Relaxed structures: Fm-3m ZrO2(110) on Fm-3m MgO(100)

3 cells of ZrO2(110) on 6 of MgO(100), with [1-1-2] along [011]; the film is strained by +0.9% and −4.9% in the plane and +1.6% along its normal. The learned potential PET-MAD placed the film on the substrate, for up to three pairs of terminations. DFT then relaxed up to 6 Å on each side of the interface, with the rest of the substrate held and the rest of the film rigid, and the same atoms of each slab alone.

The interface (54 Mg, 120 O and 33 Zr atoms), relaxed in r2SCAN+rVV10:
207
Lattice="5.9181 0 0 0 8.8772 0 0 0 51.2" pbc="T T F"
Mg 2.956 0 6.907
Mg 5.915 0 6.907
O 1.477 1.479 6.891
O 4.436 1.479 6.891
Mg 2.956 2.959 6.907
Mg 5.915 2.959 6.907
O 1.477 4.438 6.891
O 4.436 4.438 6.891
Mg 2.956 5.918 6.907
Mg 5.915 5.918 6.907
O 1.477 7.397 6.891
O 4.436 7.397 6.891
O 2.956 -0.001 9.014
O 5.915 -0.001 9.014
Mg 1.477 1.479 8.996
Mg 4.436 1.479 8.996
O 2.956 2.958 9.014
O 5.915 2.958 9.014
Mg 1.477 4.439 8.996
Mg 4.436 4.439 8.996
O 2.956 5.918 9.014
O 5.915 5.918 9.014
Mg 1.477 7.397 8.996
Mg 4.436 7.397 8.996
Mg 2.957 0 11.09
Mg 5.916 0 11.09
O 1.478 1.479 11.108
O 4.437 1.479 11.108
Mg 2.957 2.959 11.09
Mg 5.916 2.959 11.09
O 1.478 4.438 11.108
O 4.437 4.438 11.108
Mg 2.957 5.918 11.09
Mg 5.916 5.918 11.09
O 1.478 7.397 11.108
O 4.437 7.397 11.108
O 0 0 13.19
O 2.959 0 13.19
Mg 1.48 1.48 13.19
Mg 4.439 1.48 13.19
O 0 2.959 13.19
O 2.959 2.959 13.19
Mg 1.48 4.439 13.19
Mg 4.439 4.439 13.19
O 0 5.918 13.19
O 2.959 5.918 13.19
Mg 1.48 7.398 13.19
Mg 4.439 7.398 13.19
Mg 0 0 15.283
Mg 2.959 0 15.283
O 1.48 1.48 15.283
O 4.439 1.48 15.283
Mg 0 2.959 15.283
Mg 2.959 2.959 15.283
O 1.48 4.439 15.283
O 4.439 4.439 15.283
Mg 0 5.918 15.283
Mg 2.959 5.918 15.283
O 1.48 7.398 15.283
O 4.439 7.398 15.283
O 0 0 17.375
O 2.959 0 17.375
Mg 1.48 1.48 17.375
Mg 4.439 1.48 17.375
O 0 2.959 17.375
O 2.959 2.959 17.375
Mg 1.48 4.439 17.375
Mg 4.439 4.439 17.375
O 0 5.918 17.375
O 2.959 5.918 17.375
Mg 1.48 7.398 17.375
Mg 4.439 7.398 17.375
O 1.479 1.481 19.467
O 4.437 1.479 19.464
Mg 2.956 2.971 19.479
Mg 5.915 2.965 19.473
O 1.475 4.436 19.482
O 4.439 4.445 19.482
Mg 0.003 5.918 19.482
Mg 2.958 5.91 19.486
O 1.484 7.399 19.474
O 4.439 7.393 19.475
Mg 0.001 8.872 19.472
Mg 2.961 8.874 19.464
Mg 1.475 1.482 21.546
Mg 4.432 1.482 21.524
O 2.972 0.007 21.555
O 5.886 2.939 21.568
O 2.968 2.964 21.59
Mg 1.45 4.44 21.612
Mg 4.451 4.447 21.609
O 0.033 5.943 21.589
O 2.935 5.907 21.605
Mg 1.505 7.396 21.563
Mg 4.438 7.389 21.577
O 0 8.875 21.583
O 1.472 1.462 23.516
O 4.454 7.426 23.566
Mg 2.968 0.039 23.654
Mg 0.017 2.865 23.711
Mg 2.898 2.996 23.694
O 1.374 4.412 23.748
O 4.473 4.434 23.656
Mg 5.88 6.021 23.743
Mg 0.024 8.869 23.7
Mg 3.003 5.827 23.774
O 1.617 7.441 23.932
O 4.374 1.475 23.975
O 0.27 2.34 25.921
O 0.118 6.5 25.93
O 2.222 0.745 26.064
O 2.332 5.343 26.052
O 4.159 3.636 26.217
Zr 2.124 7.395 26.242
O 4.143 8.19 26.172
Zr 4.201 1.519 26.27
Zr 0.246 4.453 26.272
Zr 1.252 1.498 27.755
Zr 5.079 7.415 27.817
O 5.19 0.816 27.914
O 1.21 3.716 27.887
Zr 3.211 4.48 27.854
O 5.199 5.25 27.948
O 1.154 8.131 27.855
O 3.183 2.236 27.98
O 3.12 6.658 27.987
O 2.144 0.711 29.712
O 4.15 3.721 29.741
O 4.209 8.196 29.71
Zr 4.178 1.512 29.774
O 0.257 2.28 29.752
Zr 0.228 4.464 29.805
O 2.207 5.193 29.768
O 0.206 6.677 29.774
Zr 2.173 7.424 29.789
O 5.129 0.755 31.568
Zr 1.205 1.507 31.567
O 3.2 2.259 31.568
O 1.183 3.714 31.568
Zr 3.178 4.466 31.567
O 5.173 5.218 31.568
O 3.156 6.673 31.568
Zr 5.151 7.426 31.567
O 1.227 8.177 31.568
O 2.17 0.755 33.392
Zr 4.165 1.507 33.392
O 0.241 2.259 33.392
O 4.142 3.714 33.392
Zr 0.219 4.466 33.392
O 2.214 5.218 33.392
O 0.197 6.673 33.392
Zr 2.192 7.426 33.392
O 4.186 8.177 33.392
O 5.129 0.755 35.216
Zr 1.205 1.507 35.216
O 3.2 2.259 35.217
O 1.183 3.714 35.216
Zr 3.178 4.466 35.216
O 5.173 5.218 35.217
O 3.156 6.673 35.216
Zr 5.151 7.426 35.216
O 1.227 8.177 35.217
O 2.17 0.755 37.041
Zr 4.165 1.507 37.04
O 0.241 2.259 37.041
O 4.142 3.714 37.041
Zr 0.219 4.466 37.04
O 2.214 5.218 37.041
O 0.197 6.673 37.041
Zr 2.192 7.426 37.04
O 4.186 8.177 37.041
O 5.129 0.755 38.865
Zr 1.205 1.507 38.865
O 3.2 2.259 38.865
O 1.183 3.714 38.865
Zr 3.178 4.466 38.865
O 5.173 5.218 38.865
O 3.156 6.673 38.865
Zr 5.151 7.426 38.865
O 1.227 8.177 38.865
Zr 4.167 1.509 40.614
Zr 0.222 4.468 40.614
Zr 2.195 7.427 40.614
O 2.182 0.747 40.679
O 0.249 2.252 40.682
O 4.154 3.706 40.679
O 2.222 5.211 40.682
O 0.209 6.665 40.679
O 4.195 8.17 40.682
O 5.126 0.758 42.493
O 3.187 2.267 42.497
O 1.18 3.717 42.493
O 5.16 5.226 42.497
O 3.153 6.676 42.493
O 1.215 8.185 42.497
Zr 1.201 1.508 42.659
Zr 3.174 4.467 42.659
Zr 5.147 7.426 42.659
Zr 4.161 1.508 44.111
Zr 0.215 4.467 44.111
Zr 2.188 7.426 44.111
O 2.198 0.724 44.365
O 0.218 2.281 44.36
O 4.171 3.683 44.365
O 2.191 5.24 44.36
O 0.225 6.642 44.365
O 4.164 8.199 44.36

The strained slab of Fm-3m ZrO2(110) alone (66 O and 33 Zr atoms), relaxed in r2SCAN+rVV10:
99
Lattice="5.9181 0 0 0 8.8772 0 0 0 32" pbc="T T F"
O 2.191 5.246 6.849
O 2.199 0.737 6.862
O 0.219 2.288 6.852
O 4.173 3.698 6.861
O 0.227 6.657 6.864
O 4.165 8.207 6.851
Zr 4.186 1.491 7.096
Zr 0.241 4.452 7.097
Zr 2.212 7.413 7.096
Zr 1.228 1.501 8.55
Zr 3.201 4.46 8.546
Zr 5.173 7.419 8.55
O 5.17 0.731 8.714
O 3.232 2.245 8.713
O 1.225 3.691 8.713
O 5.204 5.204 8.715
O 3.196 6.649 8.712
O 1.259 8.164 8.716
O 2.12 0.797 10.526
O 0.194 2.302 10.542
O 4.092 3.755 10.526
O 2.167 5.262 10.543
O 0.147 6.715 10.526
O 4.139 8.22 10.542
Zr 4.154 1.51 10.594
Zr 0.209 4.468 10.594
Zr 2.181 7.426 10.594
O 5.128 0.763 12.356
Zr 1.205 1.515 12.356
O 3.199 2.266 12.356
O 1.183 3.722 12.356
Zr 3.178 4.474 12.356
O 5.172 5.225 12.356
O 3.155 6.681 12.356
Zr 5.15 7.433 12.356
O 1.227 8.184 12.356
O 2.169 0.763 14.18
Zr 4.164 1.515 14.18
O 0.24 2.266 14.181
O 4.142 3.722 14.18
Zr 0.218 4.474 14.18
O 2.213 5.225 14.181
O 0.196 6.681 14.18
Zr 2.191 7.433 14.18
O 4.186 8.184 14.181
O 5.128 0.763 16.005
Zr 1.205 1.515 16.005
O 3.199 2.266 16.005
O 1.183 3.722 16.005
Zr 3.178 4.474 16.005
O 5.172 5.225 16.005
O 3.155 6.681 16.005
Zr 5.15 7.433 16.005
O 1.227 8.184 16.005
O 2.169 0.763 17.829
Zr 4.164 1.515 17.829
O 0.24 2.266 17.829
O 4.142 3.722 17.829
Zr 0.218 4.474 17.829
O 2.213 5.225 17.829
O 0.196 6.681 17.829
Zr 2.191 7.433 17.829
O 4.186 8.184 17.829
O 5.128 0.763 19.654
Zr 1.205 1.515 19.653
O 3.199 2.266 19.654
O 1.183 3.722 19.654
Zr 3.178 4.474 19.653
O 5.172 5.225 19.654
O 3.155 6.681 19.654
Zr 5.15 7.433 19.653
O 1.227 8.184 19.654
Zr 4.167 1.516 21.402
Zr 0.221 4.475 21.402
Zr 2.194 7.434 21.402
O 2.181 0.754 21.468
O 0.249 2.26 21.47
O 4.154 3.714 21.468
O 2.222 5.219 21.47
O 0.208 6.673 21.468
O 4.194 8.178 21.47
O 5.125 0.766 23.282
O 3.187 2.275 23.286
O 1.18 3.725 23.282
O 5.16 5.234 23.286
O 3.153 6.684 23.282
O 1.214 8.193 23.286
Zr 1.201 1.516 23.448
Zr 3.174 4.475 23.448
Zr 5.146 7.434 23.448
Zr 4.16 1.515 24.899
Zr 0.215 4.474 24.899
Zr 2.188 7.434 24.899
O 0.218 2.288 25.149
O 2.191 5.247 25.149
O 4.163 8.206 25.149
O 2.197 0.731 25.154
O 4.17 3.691 25.154
O 0.225 6.65 25.154
